Relaxed surfaces of LaBi6SbS12 (P21/m)

Miller indices refer to the conventional cell with roughly a = 16.0 Å, b = 4.0 Å, c = 15.6 Å, beta = 91.7°. A slab's termination, or an adsorbate's site, needn't be the most stable one. Unless it was free, the lattice is the bulk crystal's, which may come from another functional.

A (20-1) slab (24 Bi, 4 La, 48 S and 4 Sb atoms), relaxed in r2SCAN+rVV10 with the first 48 atoms held:
80
Lattice="3.9826 0 0 0 34.6902 0 0 0 32.3787" pbc="T T F"
La 2.987 2.524 12.34
S 2.987 5.829 12.321
Bi 2.987 29.275 12.317
Bi 0.996 7.708 12.414
Bi 2.987 20.129 12.751
S 0.996 22.008 12.844
La 0.996 25.313 12.825
Bi 0.996 33.252 12.848
Bi 2.987 15.714 13.235
S 0.996 18.039 13.389
S 0.996 30.304 13.779
S 2.987 27.164 13.894
S 0.996 14.132 14.063
S 2.987 0.33 14.321
S 0.996 3.377 14.334
S 2.987 24.131 14.752
S 2.987 8.063 15.034
S 0.996 11.065 15.049
S 2.987 20.297 15.38
Bi 0.996 22.349 15.585
S 2.987 16.271 15.93
Bi 0.996 1.379 16.015
Sb 2.987 5.011 15.963
Bi 0.996 18.079 16.014
Sb 0.996 8.978 16.416
Bi 2.987 12.61 16.364
Bi 2.987 30.601 16.364
S 0.996 32.408 16.449
Bi 2.987 26.33 16.794
S 0.996 28.382 16.999
S 2.987 2.924 17.33
S 0.996 5.926 17.345
S 0.996 24.549 17.627
S 2.987 10.612 18.044
S 0.996 13.659 18.058
S 2.987 34.547 18.316
S 0.996 21.516 18.485
S 2.987 18.375 18.599
S 2.987 30.64 18.989
Bi 0.996 32.966 19.144
Bi 2.987 15.428 19.53
S 2.987 26.671 19.535
La 2.987 23.367 19.553
Bi 0.996 28.55 19.628
Bi 2.987 6.281 19.965
La 0.996 11.465 20.039
S 0.996 8.16 20.057
Bi 0.996 19.404 20.062
S 2.987 21.724 7.756
S 0.996 24.846 7.852
Sb 0.996 22.648 9.009
S 0.996 11.543 9.187
Bi 2.987 26.217 9.242
Bi 2.987 9.781 9.31
Bi 2.987 5.41 9.759
S 0.996 7.558 9.791
S 0.996 3.667 10.169
S 0.996 27.513 10.843
S 2.987 24.349 10.946
S 2.987 13.828 11.004
S 0.996 0.746 11.416
S 2.987 32.205 11.431
S 2.987 9.791 11.863
Bi 0.996 12.315 11.866
Bi 2.987 1.674 20.513
S 0.996 4.198 20.516
S 0.996 16.475 20.948
S 2.987 13.244 20.963
S 0.996 0.161 21.374
S 0.996 24.331 21.432
S 2.987 21.166 21.536
S 2.987 10.322 22.21
S 2.987 6.431 22.588
Bi 0.996 8.579 22.62
Bi 0.996 4.209 23.068
Bi 0.996 22.462 23.136
S 2.987 2.446 23.191
Sb 2.987 26.031 23.369
S 2.987 23.833 24.527
S 0.996 26.956 24.622

A (013) slab (48 Bi, 8 La, 96 S and 8 Sb atoms), relaxed in r2SCAN+rVV10 with the first 72 atoms held:
160
Lattice="16.0332 0 0 0.4497 19.6557 0 0 0 29.8456" pbc="T T F"
S 5.525 12.897 12.136
S 3.989 9.585 12.163
S 9.401 9.427 12.284
Bi 5.128 15.912 12.335
S 4.589 2.543 12.538
S 3.247 5.926 12.457
Bi 3.086 12.106 12.741
La 10.619 12.149 12.708
Bi 13.426 15.451 12.688
S 14.833 18.546 12.827
S 2.749 15.031 13.01
S 4.263 18.385 12.95
S 7.183 5.055 13.123
Sb 14.964 11.628 13.107
Bi 14.438 1.518 13.323
S 8.45 1.561 13.29
Bi 1.595 17.849 13.36
S 7.583 17.806 13.393
Sb 1.069 7.739 13.576
S 8.85 14.312 13.56
S 11.77 0.982 13.733
S 13.285 4.336 13.673
S 1.2 0.821 13.857
Bi 12.947 7.261 13.942
Bi 2.607 3.916 13.995
La 5.414 7.218 13.975
S 11.445 16.824 14.145
S 12.786 13.441 14.227
Bi 10.906 3.455 14.348
S 6.632 9.94 14.399
S 10.509 6.47 14.548
S 12.044 9.782 14.52
Bi 6.685 3 14.696
S 0.574 12.663 14.822
Bi 6.605 12.712 14.785
S 15.284 16.013 14.766
S 15.459 9.125 15.023
S 0.75 5.775 15.08
Bi 9.429 9.076 15.061
Bi 9.348 18.788 15.149
S 3.989 12.006 15.325
S 5.525 15.318 15.298
S 9.401 11.848 15.447
Bi 5.128 18.333 15.498
S 3.247 8.347 15.619
S 4.589 4.964 15.701
Bi 3.086 14.527 15.903
La 10.619 14.57 15.87
Bi 13.426 17.872 15.851
S 14.383 1.311 15.989
S 3.813 1.15 16.113
S 2.749 17.452 16.172
S 7.183 7.476 16.286
Sb 14.964 14.049 16.27
Bi 1.145 0.615 16.522
Bi 14.438 3.938 16.486
S 8.45 3.982 16.452
S 7.134 0.571 16.556
Sb 1.069 10.16 16.738
S 8.85 16.733 16.722
S 13.285 6.757 16.836
S 11.77 3.403 16.895
S 1.2 3.242 17.019
La 5.414 9.639 17.138
Bi 12.947 9.682 17.105
Bi 2.607 6.337 17.157
S 11.445 19.245 17.307
S 12.786 15.862 17.389
Bi 10.906 5.876 17.51
S 6.632 12.361 17.561
S 10.509 8.891 17.71
S 12.044 12.203 17.683
S 11.451 11.825 7.878
S 15.341 11.138 8.343
Bi 6.638 7.828 8.634
S 5.973 10.286 8.846
S 1.062 8.095 8.911
S 4.166 6.904 8.964
S 9.486 7.32 9.03
Bi 9.634 13.825 9.07
S 3.189 3.591 9.309
Bi 13.492 12.706 9.289
Bi 5.123 13.473 9.544
Bi 3.315 9.403 9.559
La 10.848 9.699 9.649
S 14.945 16.044 9.643
S 7.245 2.724 9.793
S 2.83 12.436 9.847
S 4.187 15.835 9.794
Sb 15.266 9.307 9.934
S 7.677 15.399 10.152
Bi 14.853 18.537 10.174
S 8.893 11.76 10.336
S 9.25 18.954 10.336
S 12.321 18.165 10.397
Sb 1.552 5.514 10.547
Bi 1.38 15.298 10.473
S 13.534 1.938 10.577
La 5.531 4.623 10.724
S 1.7 17.916 10.77
S 11.36 14.389 10.876
Bi 2.641 1.779 10.977
Bi 13.02 4.471 11.033
Bi 10.986 0.799 11.095
S 6.717 7.447 11.215
S 12.838 11.043 11.168
Bi 6.938 0.72 11.31
S 10.557 4.012 11.3
S 12.161 7.396 11.351
Bi 9.644 6.574 11.576
Bi 6.704 10.19 11.619
S 15.284 13.622 11.649
S 0.789 3.426 11.847
S 0.64 10.32 11.776
S 15.586 6.65 11.939
Bi 9.29 16.463 11.895
S 0.447 15.138 17.906
Bi 6.743 5.325 17.951
S 15.245 18.362 17.999
S 15.394 11.468 18.07
S 0.749 8.166 18.196
Bi 9.329 11.598 18.226
Bi 6.389 15.214 18.27
Bi 8.645 1.412 18.535
S 3.872 14.391 18.495
S 5.476 17.776 18.546
S 9.316 14.341 18.631
S 3.195 10.745 18.678
Bi 4.597 1.334 18.751
Bi 3.013 17.317 18.813
Bi 12.942 0.353 18.868
S 4.673 7.398 18.969
S 14.333 3.872 19.075
La 10.502 17.165 19.122
S 2.05 0.194 19.268
Sb 14.481 16.274 19.298
S 3.712 3.623 19.449
Bi 14.653 6.49 19.373
S 6.783 2.834 19.51
S 7.14 10.028 19.51
Bi 1.18 3.251 19.671
S 8.356 6.389 19.694
Sb 0.768 12.481 19.912
S 13.203 9.352 19.998
S 11.847 5.953 20.052
S 8.788 19.064 20.053
S 1.089 5.744 20.203
La 5.185 12.089 20.196
Bi 10.911 8.315 20.301
Bi 12.719 12.384 20.287
S 12.844 18.197 20.536
Bi 2.541 9.081 20.557
Bi 6.399 7.963 20.776
S 6.548 14.468 20.816
S 14.972 13.693 20.935
S 11.867 14.884 20.882
S 10.06 11.502 21
Bi 9.396 13.96 21.212
S 0.692 10.65 21.503
S 4.582 9.963 21.968

A (311) slab (48 Bi, 8 La, 96 S and 8 Sb atoms), relaxed in r2SCAN+rVV10 with the first 68 atoms held:
160
Lattice="16.1139 0 0 2.5055 19.8378 0 0 0 28.43" pbc="T T F"
S 12.508 9.68 11.894
S 5.779 19.657 11.961
S 9.443 7.798 12.097
S 2.537 17.844 12.158
Bi 4.144 6.948 12.348
Bi 13.265 16.857 12.281
Bi 8.212 5.253 12.396
Sb 11.848 7.236 12.447
La 17.046 15.417 12.425
Bi 5.058 17.123 12.428
S 16.295 1.874 12.483
S 9.559 11.81 12.517
S 10.681 4.424 12.57
S 3.705 14.4 12.558
S 16.714 12.509 12.742
S 7.576 2.532 12.754
S 1.723 5.122 12.795
S 11.101 15.058 12.829
La 10.349 1.515 12.888
Sb 15.547 9.697 12.866
Bi 3.069 11.679 12.916
Bi 8.729 19.647 12.885
Bi 14.131 0.075 13.031
Bi 7.138 9.984 12.964
S 1.838 9.134 13.215
S 11.25 18.926 13.155
S 14.887 7.252 13.418
S 8.008 17.113 13.352
Bi 15.263 3.975 13.69
Bi 8.418 13.877 13.664
S 3.887 2.426 14.055
S 13.214 12.351 14.066
S 14.241 18.994 14.148
S 4.916 9.11 14.169
S 5.382 5.548 14.261
S 14.676 15.502 14.282
S 13.197 2.307 14.364
S 6.41 12.232 14.375
Bi 11.149 10.682 14.74
Bi 1.879 0.781 14.766
S 11.524 7.406 15.012
S 4.795 17.383 15.078
S 8.459 5.524 15.215
S 17.667 15.57 15.275
Bi 12.28 14.583 15.399
Bi 7.228 2.979 15.514
Bi 3.16 4.674 15.466
La 16.062 13.143 15.542
Bi 4.074 14.849 15.545
Sb 10.864 4.961 15.564
S 8.575 9.536 15.635
S 17.816 19.438 15.601
S 9.697 2.149 15.688
S 2.721 12.126 15.676
S 6.592 0.258 15.872
S 0.738 2.848 15.913
S 15.73 10.234 15.859
S 10.116 12.784 15.947
Sb 14.563 7.422 15.983
Bi 2.085 9.405 16.034
Bi 7.745 17.373 16.002
La 11.87 19.079 16.005
Bi 6.153 7.71 16.082
Bi 15.652 17.639 16.149
S 16.968 6.86 16.333
S 10.266 16.652 16.272
S 13.903 4.978 16.536
S 7.023 14.838 16.469
S 5.869 7.067 7.726
S 15.358 16.995 7.841
S 14.202 0.253 8.09
S 7.38 10.243 8.053
Bi 4.063 5.533 8.569
Bi 13.489 15.419 8.633
S 1.152 0.293 9.049
S 10.402 10.071 9.045
S 4.379 2.121 9.132
Bi 5.341 9.217 9.157
S 13.504 11.901 9.191
Bi 14.567 19.209 9.177
S 1.243 4.066 9.322
La 18.078 17.758 9.302
S 11.636 6.685 9.395
Bi 9.257 7.641 9.436
Sb 12.802 9.592 9.409
S 10.605 14.003 9.392
Bi 6.242 19.534 9.428
S 4.696 16.697 9.473
S 17.699 14.836 9.622
S 8.628 4.775 9.724
S 2.729 7.369 9.732
S 12.147 17.287 9.742
Bi 15.512 2.105 9.854
Bi 8.348 11.967 9.902
S 9.79 1.504 9.974
La 11.416 3.93 9.957
Bi 4.046 14.247 9.969
Bi 7.294 2.213 10.089
S 2.836 11.379 10.224
Sb 16.56 11.872 10.153
S 9.088 19.391 10.328
S 15.907 9.464 10.412
Bi 16.545 6.073 10.721
Bi 9.669 15.959 10.771
S 4.956 4.744 10.962
S 14.292 14.627 11.003
S 12.694 1.396 11.111
S 5.973 11.359 11.114
S 14.209 4.544 11.204
S 6.397 7.829 11.175
S 7.473 14.467 11.22
S 15.698 17.822 11.198
Bi 2.996 2.997 11.423
Bi 12.178 12.862 11.37
Bi 7.302 11.661 17.007
Bi 14.233 1.796 17.06
S 2.825 0.191 17.21
S 12.202 10.114 17.226
S 13.219 16.674 17.232
S 4.325 3.299 17.315
S 3.9 6.829 17.255
S 13.718 13.261 17.319
S 12.119 0.031 17.427
S 5.341 9.914 17.468
Bi 9.866 8.585 17.709
Bi 3.134 18.537 17.659
S 10.505 5.194 18.018
S 3.715 15.104 18.102
S 7.461 3.279 18.206
Sb 9.851 2.786 18.277
Bi 3.003 12.445 18.341
Bi 6.252 0.411 18.461
Bi 1.95 2.691 18.528
La 14.995 10.728 18.473
S 16.621 13.154 18.455
Bi 10.899 12.553 18.576
S 7.568 7.289 18.698
S 1.67 9.883 18.706
S 16.769 17.209 18.688
S 11.218 19.66 18.808
S 15.806 0.655 19.038
Sb 13.609 5.066 19.021
Bi 1.041 7.017 18.994
S 14.775 7.973 19.035
Bi 6.561 14.962 19.002
S 8.106 17.799 18.957
S 9.054 10.592 19.108
La 10.839 16.737 19.128
S 12.907 2.757 19.239
Bi 4.957 5.441 19.273
S 5.918 12.537 19.298
Bi 14.35 15.286 19.253
S 16.009 4.587 19.385
S 9.146 14.365 19.381
Bi 15.428 19.076 19.797
Bi 6.234 9.125 19.861
S 12.209 14.405 20.34
S 2.917 4.415 20.377
S 13.559 17.501 20.589
S 4.428 7.591 20.704
